Relaxed structures: Sr2NiTaO6

In Sr2NiTaO6, one Sr atom in 8 was replaced by Na or La. All runs used one cell of 40 atoms, in which the atoms and the lattice relaxed.

Sr2NiTaO6 (I4/m), spin-polarized, relaxed in r2SCAN:
{"group": "I4/m", "cell": {"a": 5.526, "c": 7.854}, "sites": [["Ni", "2a", 0, 0, 0], ["O", "4e", 0, 0, 0.2489], ["O", "8h", 0.2293, 0.268, 0], ["Sr", "4d", 0, 0.5, 0.25], ["Ta", "2b", 0, 0, 0.5]]}

Na substituting for Sr in Sr2NiTaO6 (I4/m), 1 in 8, spin-polarized, relaxed in r2SCAN:
{"group": "I-4", "cell": {"a": 7.741, "c": 15.745}, "sites": [["Na", "2b", 0, 0, 0.5], ["Ni", "8g", 0.2495, 0.75, 0.8751], ["O", "8g", 0.0029, 0.7697, 0.8746], ["O", "8g", 0.0032, 0.2692, 0.1254], ["O", "8g", 0.0045, 0.2724, 0.626], ["O", "8g", 0.0045, 0.7674, 0.3745], ["O", "8g", 0.2467, 0.7533, 0.9996], ["O", "8g", 0.2494, 0.7505, 0.7497], ["Sr", "2a", 0, 0, 0], ["Sr", "2c", 0, 0.5, 0.25], ["Sr", "2d", 0, 0.5, 0.75], ["Sr", "4e", 0, 0, 0.249], ["Sr", "4f", 0, 0.5, 0.0002], ["Ta", "8g", 0.2463, 0.7537, 0.6233]]}

Na substituting for Sr in Sr2NiTaO6 (I4/m), 1 in 8, spin-polarized, relaxed in PBEsol:
{"group": "I-4", "cell": {"a": 7.719, "c": 15.595}, "sites": [["Na", "2b", 0, 0, 0.5], ["Ni", "8g", 0.2495, 0.7501, 0.875], ["O", "8g", 0.0028, 0.7732, 0.8745], ["O", "8g", 0.0033, 0.2727, 0.1255], ["O", "8g", 0.0045, 0.2761, 0.626], ["O", "8g", 0.0047, 0.7709, 0.3745], ["O", "8g", 0.2463, 0.7537, 0.9985], ["O", "8g", 0.2494, 0.2495, 0.2491], ["Sr", "2a", 0, 0, 0], ["Sr", "2c", 0, 0.5, 0.25], ["Sr", "2d", 0, 0.5, 0.75], ["Sr", "4e", 0, 0, 0.2492], ["Sr", "4f", 0, 0.5, 0.0002], ["Ta", "8g", 0.2465, 0.2467, 0.3766]]}

La substituting for Sr in Sr2NiTaO6 (I4/m), 1 in 8, spin-polarized, relaxed in r2SCAN:
{"group": "I-4", "cell": {"a": 7.728, "c": 16.224}, "sites": [["La", "2b", 0, 0, 0.5], ["Ni", "8g", 0.2495, 0.7504, 0.3752], ["O", "8g", 0.0026, 0.2836, 0.1231], ["O", "8g", 0.0029, 0.2812, 0.6255], ["O", "8g", 0.0029, 0.7824, 0.8762], ["O", "8g", 0.0032, 0.7885, 0.3771], ["O", "8g", 0.2424, 0.7574, 0.5033], ["O", "8g", 0.247, 0.2518, 0.2534], ["Sr", "2a", 0, 0, 0], ["Sr", "2c", 0, 0.5, 0.25], ["Sr", "2d", 0, 0.5, 0.75], ["Sr", "4e", 0, 0, 0.2508], ["Sr", "4f", 0, 0.5, 0.501], ["Ta", "8g", 0.2482, 0.2483, 0.8741]]}

La substituting for Sr in Sr2NiTaO6 (I4/m), 1 in 8, spin-polarized, relaxed in PBEsol:
{"group": "I-4", "cell": {"a": 7.774, "c": 15.758}, "sites": [["La", "2b", 0, 0, 0.5], ["Ni", "8g", 0.2492, 0.7502, 0.3752], ["O", "8g", 0.0009, 0.2839, 0.1233], ["O", "8g", 0.0012, 0.2804, 0.6255], ["O", "8g", 0.0013, 0.7891, 0.3776], ["O", "8g", 0.0013, 0.7819, 0.876], ["O", "8g", 0.2433, 0.7563, 0.4999], ["O", "8g", 0.2471, 0.2522, 0.2499], ["Sr", "2a", 0, 0, 0], ["Sr", "2c", 0, 0.5, 0.25], ["Sr", "2d", 0, 0.5, 0.75], ["Sr", "4e", 0, 0, 0.2506], ["Sr", "4f", 0, 0.5, 0.5011], ["Ta", "8g", 0.2483, 0.2485, 0.8742]]}
